Relaxed structures from a DFT study of S on N's site in Al7BN8 (Cm)

They can include metastable forms and reference structures, such as a clean host or a free molecule. Learned potentials proposed many of the starting structures, and made any amorphous part.

A periodic cell (Al42B6N47S, charge -1), relaxed in HSE06:
96
Lattice="9.7657 0 0.0055 4.8829 -9.1373 0.0027 -0.0177 0 -10.5579" pbc="T T T"
Al 5.005 -6.07 -10.543
Al 9.763 -6.103 -10.544
N 12.893 -6.136 -10.506
Al 9.887 -3.068 -10.54
Al 4.881 -3.036 -10.547
N 8.01 -3.002 -10.509
N 3.132 -0.001 -10.516
Al 5.023 -0.001 -10.549
Al 9.679 -0.001 -10.481
N 5.515 -7.599 -9.653
Al 12.281 -7.723 -9.601
Al 7.395 -7.642 -9.62
N 10.384 -7.597 -9.646
Al 2.487 -4.627 -9.63
N 10.365 -4.606 -9.62
N 5.483 -4.533 -9.622
Al 7.371 -4.51 -9.627
Al 2.512 -1.498 -9.623
N 5.5 -1.542 -9.65
N 10.398 -1.54 -9.65
Al 7.397 -1.415 -9.605
Al 4.711 -7.432 -7.991
Al 9.593 -1.707 -7.989
Al 5.073 -1.535 -7.85
N 8.032 -7.762 -7.77
Al 9.955 -7.604 -7.848
N 3.015 -4.61 -7.787
Al 4.927 -4.565 -7.843
Al 9.81 -4.574 -7.84
N 7.9 -4.528 -7.784
N 3.151 -1.377 -7.773
N 12.665 -7.229 -7.704
N 7.78 -1.908 -7.708
Al 7.484 0 -7.188
N 5.516 -6.093 -6.999
Al 7.367 -6.145 -6.972
N 10.555 -6.036 -6.962
B 12.178 -5.987 -6.955
B 7.294 -3.151 -6.957
N 5.673 -3.104 -6.964
Al 2.483 -2.992 -6.975
N 10.398 -3.045 -6.997
S 0.837 -0.002 -7.02
B 2.812 0 -6.991
N 5.611 0 -7.002
N 12.733 -6.032 -5.358
N 7.85 -3.105 -5.362
N 3.094 0 -5.391
Al 4.862 -6.095 -5.272
Al 9.745 -3.043 -5.27
Al 4.983 0 -5.277
N 7.941 0 -5.299
N 7.98 -6.105 -5.232
Al 9.857 -6.072 -5.235
Al 4.974 -3.067 -5.238
N 3.097 -3.033 -5.235
Al 9.738 -0.001 -5.005
N 10.368 -7.613 -4.351
Al 12.234 -7.613 -4.405
N 5.486 -1.525 -4.354
Al 7.351 -1.525 -4.408
N 5.5 -7.582 -4.308
Al 7.392 -7.602 -4.346
N 5.475 -4.605 -4.334
Al 7.356 -4.619 -4.326
Al 2.473 -4.518 -4.329
N 10.358 -4.532 -4.332
N 10.382 -1.556 -4.305
Al 2.509 -1.537 -4.35
N 12.804 -7.723 -2.584
Al 9.832 -7.602 -2.575
Al 4.95 -4.553 -2.56
Al 9.833 -4.586 -2.557
Al 4.95 -1.536 -2.578
N 7.922 -1.415 -2.587
Al 4.954 -7.615 -2.526
N 7.916 -7.488 -2.499
N 7.916 -4.705 -2.484
N 3.034 -4.433 -2.486
N 3.033 -1.65 -2.503
Al 9.837 -1.524 -2.523
N 5.686 0 -1.78
B 7.341 0.001 -1.801
N 5.718 -6.075 -1.723
B 7.347 -6.08 -1.695
N 10.432 -6.097 -1.706
Al 12.273 -6.116 -1.68
B 2.465 -3.059 -1.697
N 10.601 -3.063 -1.721
N 5.549 -3.041 -1.71
Al 7.39 -3.022 -1.683
N 0.651 0 -1.674
Al 2.491 -0.001 -1.672
N 7.829 0 -0.349
N 7.877 -6.081 -0.111
N 2.995 -3.058 -0.113

A periodic cell (Al42B6N47S, net moment 1 μB), relaxed in HSE06:
96
Lattice="9.7657 0 0.0055 4.8829 -9.1373 0.0027 -0.0177 0 -10.5579" pbc="T T T"
N 12.896 -6.108 -10.525
N 8.013 -3.03 -10.528
N 3.122 -0.001 -10.525
Al 5.006 -0.001 -10.549
Al 9.717 -0.001 -10.517
N 5.5 -7.602 -9.663
N 10.375 -7.593 -9.652
N 5.492 -1.545 -9.656
Al 7.369 -1.499 -9.652
N 10.384 -1.536 -9.66
Al 7.388 -7.643 -9.632
Al 12.252 -7.639 -9.649
Al 2.488 -4.611 -9.642
N 10.368 -4.606 -9.627
N 5.486 -4.532 -9.629
Al 7.371 -4.527 -9.638
Al 2.506 -1.497 -9.634
Al 4.754 -7.392 -7.993
Al 9.636 -1.747 -7.991
Al 9.932 -7.613 -7.857
Al 4.94 -4.548 -7.851
Al 5.05 -1.526 -7.859
N 8.018 -7.759 -7.781
N 12.692 -7.317 -7.756
N 3.025 -4.645 -7.797
Al 9.824 -4.591 -7.848
N 7.909 -4.493 -7.793
N 7.808 -1.821 -7.76
N 3.136 -1.379 -7.783
Al 7.456 0 -7.087
N 5.53 -6.07 -7.001
Al 7.379 -6.124 -6.979
N 10.572 -6.064 -6.979
B 12.186 -6.027 -6.974
N 5.689 -3.075 -6.981
B 7.302 -3.111 -6.976
N 10.412 -3.068 -6.999
Al 2.496 -3.014 -6.983
S 0.808 -0.001 -7.031
B 2.802 -0.001 -6.997
N 5.6 0 -7.001
N 12.738 -6.06 -5.382
N 7.855 -3.077 -5.386
N 3.083 0 -5.406
Al 4.87 -6.092 -5.276
Al 9.753 -3.046 -5.274
Al 4.97 0 -5.271
N 7.943 0 -5.263
N 7.994 -6.101 -5.246
Al 9.87 -6.08 -5.243
Al 4.986 -3.058 -5.245
N 3.11 -3.037 -5.25
Al 9.746 0 -4.998
Al 7.395 -7.595 -4.356
Al 12.234 -7.616 -4.375
N 5.484 -4.6 -4.35
Al 2.482 -4.525 -4.352
Al 2.512 -1.543 -4.36
N 5.488 -1.52 -4.35
Al 7.352 -1.522 -4.377
N 5.502 -7.577 -4.314
N 10.371 -7.618 -4.347
Al 7.365 -4.613 -4.349
N 10.367 -4.537 -4.348
N 10.384 -1.56 -4.311
Al 9.837 -7.603 -2.572
Al 9.838 -4.589 -2.574
Al 4.955 -4.55 -2.576
Al 4.954 -1.535 -2.575
N 7.926 -1.406 -2.551
N 12.808 -7.732 -2.547
Al 4.961 -7.609 -2.533
N 7.921 -7.489 -2.508
N 7.921 -4.706 -2.505
N 3.039 -4.432 -2.507
N 3.038 -1.649 -2.512
Al 9.843 -1.529 -2.53
N 5.701 0 -1.759
B 7.342 0.001 -1.761
N 5.722 -6.072 -1.736
B 7.348 -6.084 -1.713
N 10.433 -6.094 -1.712
Al 12.272 -6.097 -1.695
B 2.465 -3.055 -1.715
N 10.605 -3.066 -1.733
N 5.55 -3.044 -1.715
Al 7.389 -3.041 -1.698
N 0.657 0 -1.693
Al 2.497 -0.001 -1.688
N 7.848 0 -0.248
N 7.872 -6.087 -0.12
N 2.989 -3.051 -0.123
Al 5.027 -6.062 -0.001
Al 9.771 -6.097 0.001
Al 9.91 -3.076 0.001
Al 4.888 -3.042 -0.002

A periodic cell (Al42B6N47S, charge +1), relaxed in DD-RSH-CAM:
96
Lattice="9.7657 0 0.0055 4.8829 -9.1373 0.0027 -0.0177 0 -10.5579" pbc="T T T"
Al -0.016 -0.001 -10.552
N 12.897 -6.085 -10.534
N 8.015 -3.053 -10.537
N 3.11 0 -10.529
Al 4.987 -0.001 -10.543
N 5.487 -7.606 -9.665
N 10.36 -7.59 -9.653
Al 12.219 -7.578 -9.687
Al 7.336 -1.56 -9.69
N 5.478 -1.548 -9.656
N 10.371 -1.532 -9.662
Al 7.381 -7.643 -9.64
Al 2.485 -4.602 -9.648
N 10.368 -4.606 -9.628
N 5.485 -4.532 -9.63
Al 7.368 -4.537 -9.645
Al 2.499 -1.495 -9.643
Al 4.787 -7.351 -7.994
Al 9.67 -1.786 -7.991
Al 9.91 -7.621 -7.86
Al 9.837 -4.607 -7.851
Al 4.954 -4.532 -7.853
Al 5.028 -1.518 -7.862
N 8.005 -7.753 -7.788
N 12.723 -7.451 -7.819
N 3.034 -4.685 -7.8
N 7.917 -4.453 -7.797
N 7.84 -1.688 -7.822
N 3.125 -1.386 -7.791
Al 7.387 -6.103 -6.98
N 10.59 -6.091 -6.99
B 12.19 -6.066 -6.982
N 5.54 -6.048 -6.999
B 7.307 -3.072 -6.984
N 10.423 -3.09 -6.997
Al 2.504 -3.035 -6.983
N 5.707 -3.047 -6.993
S 0.774 -0.001 -7.032
B 2.793 -0.001 -7.001
N 5.576 0 -6.987
Al 7.409 0 -6.977
N 12.743 -6.091 -5.4
N 7.86 -3.048 -5.403
N 3.067 -0.001 -5.412
Al 4.875 -6.09 -5.275
N 8.002 -6.096 -5.255
N 3.119 -3.043 -5.257
Al 9.759 -3.049 -5.272
Al 4.949 0 -5.255
Al 9.879 -6.09 -5.244
Al 4.996 -3.049 -5.247
N 7.942 -0.001 -5.21
Al 9.749 -0.001 -4.98
Al 7.393 -7.588 -4.361
N 5.491 -4.594 -4.361
Al 7.37 -4.606 -4.365
Al 2.487 -4.532 -4.367
N 10.373 -4.544 -4.358
Al 2.51 -1.551 -4.363
N 5.499 -7.573 -4.313
N 10.37 -7.622 -4.336
Al 12.23 -7.619 -4.338
N 10.382 -1.565 -4.31
N 5.488 -1.515 -4.339
Al 7.347 -1.52 -4.34
Al 9.838 -7.602 -2.562
Al 9.842 -4.591 -2.584
Al 4.959 -4.547 -2.586
Al 4.955 -1.536 -2.565
N 12.81 -7.739 -2.506
Al 4.965 -7.604 -2.533
N 7.922 -7.49 -2.513
N 7.925 -4.702 -2.52
N 3.042 -4.436 -2.523
N 3.039 -1.649 -2.516
Al 9.848 -1.535 -2.53
N 7.928 -1.4 -2.509
N 5.722 -6.069 -1.74
B 7.344 -6.086 -1.721
N 10.432 -6.091 -1.711
Al 12.268 -6.081 -1.698
B 2.462 -3.052 -1.724
Al 7.386 -3.057 -1.701
N 10.605 -3.068 -1.737
N 5.549 -3.047 -1.714
N 0.661 0 -1.708
Al 2.5 0 -1.698
N 5.713 0 -1.734
B 7.34 0 -1.718
N 7.867 -6.091 -0.119
N 2.985 -3.048 -0.121
N 7.87 -0.001 -0.122
Al 5.029 -6.058 -0.009
Al 9.76 -6.091 -0.004
Al 9.912 -3.08 -0.007
Al 4.878 -3.047 -0.007

A periodic cell (Al42B6N47S, charge -1), relaxed in DD-RSH-CAM:
96
Lattice="9.7657 0 0.0055 4.8829 -9.1373 0.0027 -0.0177 0 -10.5579" pbc="T T T"
Al 5.003 -6.069 -10.544
Al 9.763 -6.103 -10.544
N 12.891 -6.133 -10.506
Al 9.885 -3.07 -10.541
Al 4.881 -3.036 -10.547
N 8.008 -3.004 -10.509
N 3.127 -0.001 -10.517
Al 5.019 -0.001 -10.547
Al 9.679 -0.001 -10.483
N 5.512 -7.595 -9.654
N 5.499 -1.541 -9.65
N 10.395 -1.544 -9.651
Al 12.278 -7.72 -9.603
Al 7.391 -7.642 -9.622
N 10.382 -7.598 -9.646
Al 2.486 -4.626 -9.63
N 10.365 -4.606 -9.621
N 5.483 -4.533 -9.623
Al 7.37 -4.512 -9.627
Al 2.509 -1.498 -9.625
Al 7.394 -1.418 -9.607
Al 4.711 -7.425 -7.992
Al 9.593 -1.714 -7.99
Al 5.073 -1.534 -7.851
N 8.033 -7.761 -7.771
Al 9.955 -7.606 -7.849
N 3.017 -4.607 -7.789
Al 4.929 -4.562 -7.843
Al 9.812 -4.578 -7.84
N 7.902 -4.53 -7.785
N 3.152 -1.378 -7.774
N 12.668 -7.229 -7.705
N 7.783 -1.907 -7.709
Al 7.48 0 -7.183
N 5.516 -6.089 -6.999
Al 7.367 -6.144 -6.972
N 10.555 -6.039 -6.963
B 12.179 -5.99 -6.956
N 5.672 -3.101 -6.964
B 7.295 -3.147 -6.958
Al 2.484 -2.993 -6.975
N 10.399 -3.049 -6.997
S 0.833 -0.002 -7.019
B 2.817 0 -6.99
N 5.609 0 -7
N 12.734 -6.033 -5.355
N 7.851 -3.104 -5.36
N 3.098 0 -5.39
Al 4.863 -6.094 -5.272
Al 9.746 -3.044 -5.27
Al 4.984 0 -5.275
N 7.941 -0.001 -5.293
N 7.98 -6.105 -5.232
Al 9.858 -6.073 -5.235
Al 4.974 -3.066 -5.238
N 3.097 -3.033 -5.235
Al 9.735 -0.001 -5.001
N 10.37 -7.613 -4.35
Al 12.234 -7.613 -4.402
Al 2.508 -1.538 -4.351
N 5.487 -1.525 -4.354
Al 7.351 -1.525 -4.404
N 5.499 -7.583 -4.307
Al 7.391 -7.6 -4.347
N 5.476 -4.604 -4.335
Al 7.356 -4.619 -4.329
Al 2.473 -4.518 -4.331
N 10.358 -4.534 -4.333
N 10.382 -1.555 -4.304
N 12.806 -7.72 -2.582
Al 9.834 -7.602 -2.575
Al 4.952 -4.551 -2.561
Al 9.834 -4.587 -2.559
Al 4.952 -1.537 -2.578
N 7.924 -1.419 -2.585
Al 4.955 -7.615 -2.526
N 7.918 -7.491 -2.502
N 7.917 -4.703 -2.487
N 3.035 -4.434 -2.49
N 3.035 -1.647 -2.505
Al 9.838 -1.524 -2.523
B 12.223 -9.136 -1.793
N 5.684 0 -1.777
N 5.716 -6.074 -1.723
B 7.347 -6.079 -1.695
N 10.432 -6.097 -1.706
Al 12.272 -6.114 -1.679
B 2.464 -3.059 -1.698
N 10.599 -3.064 -1.72
N 5.549 -3.041 -1.71
Al 7.389 -3.024 -1.682
N 0.652 0 -1.676
Al 2.49 -0.001 -1.673
N 7.83 0 -0.346
N 7.879 -6.082 -0.11
N 2.997 -3.057 -0.112

A periodic cell (Al42B6N47S, net moment 1 μB), relaxed in DD-RSH-CAM:
96
Lattice="9.7657 0 0.0055 4.8829 -9.1373 0.0027 -0.0177 0 -10.5579" pbc="T T T"
N 12.895 -6.107 -10.525
N 8.011 -3.031 -10.528
N 3.12 -0.001 -10.524
Al 5.004 0 -10.547
Al 9.717 -0.001 -10.516
N 5.499 -7.599 -9.663
N 10.375 -7.594 -9.652
Al 12.251 -7.638 -9.65
N 5.492 -1.544 -9.656
Al 7.368 -1.5 -9.654
N 10.382 -1.539 -9.66
Al 7.386 -7.643 -9.634
Al 2.487 -4.611 -9.643
N 10.368 -4.606 -9.628
N 5.486 -4.532 -9.63
Al 7.37 -4.528 -9.639
Al 2.504 -1.496 -9.636
Al 4.755 -7.39 -7.993
Al 9.636 -1.748 -7.991
Al 9.932 -7.613 -7.857
Al 4.942 -4.547 -7.851
Al 5.05 -1.525 -7.86
N 8.019 -7.757 -7.782
N 12.694 -7.319 -7.758
N 3.026 -4.643 -7.799
Al 9.825 -4.593 -7.849
N 7.911 -4.496 -7.795
N 7.81 -1.818 -7.762
N 3.138 -1.382 -7.785
Al 7.453 0 -7.082
N 5.529 -6.068 -7.002
Al 7.378 -6.124 -6.979
N 10.572 -6.064 -6.98
B 12.186 -6.029 -6.974
N 5.689 -3.074 -6.981
B 7.302 -3.109 -6.976
N 10.412 -3.069 -7
Al 2.495 -3.015 -6.982
S 0.805 -0.001 -7.03
B 2.807 -0.001 -6.996
N 5.599 0 -7
N 12.74 -6.061 -5.38
N 7.857 -3.077 -5.384
N 3.086 -0.001 -5.404
Al 4.871 -6.092 -5.276
Al 9.754 -3.046 -5.274
Al 4.971 0 -5.27
N 7.943 0 -5.259
N 7.993 -6.101 -5.246
Al 9.87 -6.081 -5.243
Al 4.987 -3.058 -5.245
N 3.11 -3.037 -5.249
Al 9.745 0 -4.996
Al 7.394 -7.594 -4.357
Al 12.234 -7.616 -4.374
N 5.484 -4.599 -4.351
Al 7.364 -4.613 -4.351
Al 2.481 -4.525 -4.354
Al 2.511 -1.544 -4.361
N 5.489 -1.52 -4.35
Al 7.351 -1.522 -4.376
N 5.501 -7.578 -4.313
N 10.372 -7.618 -4.347
N 10.367 -4.539 -4.348
N 10.383 -1.559 -4.31
Al 9.838 -7.602 -2.572
Al 9.839 -4.589 -2.575
Al 4.956 -4.549 -2.578
Al 4.955 -1.536 -2.575
N 7.927 -1.41 -2.551
N 12.809 -7.729 -2.547
Al 4.961 -7.61 -2.533
N 7.921 -7.492 -2.51
N 7.922 -4.704 -2.507
N 3.039 -4.434 -2.51
N 3.038 -1.647 -2.514
Al 9.844 -1.529 -2.53
N 5.699 0.001 -1.758
B 7.342 0 -1.758
N 5.72 -6.071 -1.735
B 7.347 -6.084 -1.712
N 10.433 -6.094 -1.712
Al 12.271 -6.096 -1.694
B 2.465 -3.056 -1.715
N 10.603 -3.066 -1.732
N 5.55 -3.043 -1.715
Al 7.388 -3.042 -1.697
N 0.657 0 -1.692
Al 2.496 -0.001 -1.687
N 7.849 -0.001 -0.245
N 7.874 -6.088 -0.118
N 2.992 -3.051 -0.121
Al 5.026 -6.062 -0.002
Al 9.772 -6.097 0.001
Al 9.908 -3.077 0.001
Al 4.89 -3.041 -0.002
